Relaxed surfaces of Ta3Ni11Te2 (I4/mmm)

Miller indices refer to the conventional cell with roughly a = 3.6 Å, c = 35.5 Å. A slab's termination, or an adsorbate's site, needn't be the most stable one. Unless it was free, the lattice is the bulk crystal's, which may come from another functional.

A (001) slab (11 Ni, 3 Ta and 2 Te atoms), relaxed in r2SCAN:
16
Lattice="3.6303 0 0 0 3.6303 0 0 0 29.3446" pbc="T T F"
Te 0 0 7.449
Ni 1.815 0 9.19
Ni 0 1.815 9.19
Ni 0 0 10.943
Ta 1.815 1.815 11.02
Ni 1.815 0 12.823
Ni 0 1.815 12.823
Ta 0 0 14.672
Ni 1.815 1.815 14.672
Ni 1.815 0 16.522
Ni 0 1.815 16.522
Ta 1.815 1.815 18.324
Ni 0 0 18.401
Ni 1.815 0 20.155
Ni 0 1.815 20.155
Te 0 0 21.896
